Relaxed crystal structures

HfV2O7 (Pa-3), relaxed in HSE06:
{"group": "Pa-3", "cell": {"a": 8.866}, "sites": [["Hf", "4a", 0, 0, 0], ["V", "8c", 0.3859, 0.3859, 0.3859], ["O", "4b", 0.5, 0.5, 0.5], ["O", "24d", 0.0635, 0.7058, 0.4101]]}

ZrNb2O7 (Pa-3), relaxed in HSE06:
{"group": "Pa-3", "cell": {"a": 9.228}, "sites": [["Zr", "4a", 0, 0, 0], ["Nb", "8c", 0.3814, 0.3814, 0.3814], ["O", "4b", 0.5, 0.5, 0.5], ["O", "24d", 0.0658, 0.6936, 0.4041]]}

HfNb2O7 (Pa-3), relaxed in HSE06:
{"group": "Pa-3", "cell": {"a": 9.205}, "sites": [["Hf", "4a", 0, 0, 0], ["Nb", "8c", 0.3812, 0.3812, 0.3812], ["O", "4b", 0.5, 0.5, 0.5], ["O", "24d", 0.0656, 0.693, 0.4039]]}

HfNb2O7 (Pa-3), relaxed in r2SCAN:
{"group": "Pa-3", "cell": {"a": 9.195}, "sites": [["Hf", "4a", 0, 0, 0], ["Nb", "8c", 0.3803, 0.3803, 0.3803], ["O", "4b", 0.5, 0.5, 0.5], ["O", "24d", 0.066, 0.6905, 0.4]]}

GeV2O7 (Pa-3), relaxed in HSE06:
{"group": "Pa-3", "cell": {"a": 8.366}, "sites": [["Ge", "4a", 0, 0, 0], ["V", "8c", 0.3793, 0.3793, 0.3793], ["O", "4b", 0.5, 0.5, 0.5], ["O", "24d", 0.0628, 0.6896, 0.4009]]}

SnV2O7 (Pa-3), relaxed in HSE06:
{"group": "Pa-3", "cell": {"a": 8.759}, "sites": [["Sn", "4a", 0, 0, 0], ["V", "8c", 0.3845, 0.3845, 0.3845], ["O", "4b", 0.5, 0.5, 0.5], ["O", "24d", 0.0619, 0.703, 0.4065]]}

ZrTa2O7 (Pa-3), relaxed in HSE06:
{"group": "Pa-3", "cell": {"a": 9.248}, "sites": [["Zr", "4a", 0, 0, 0], ["Ta", "8c", 0.3816, 0.3816, 0.3816], ["O", "4b", 0.5, 0.5, 0.5], ["O", "24d", 0.0657, 0.693, 0.4042]]}
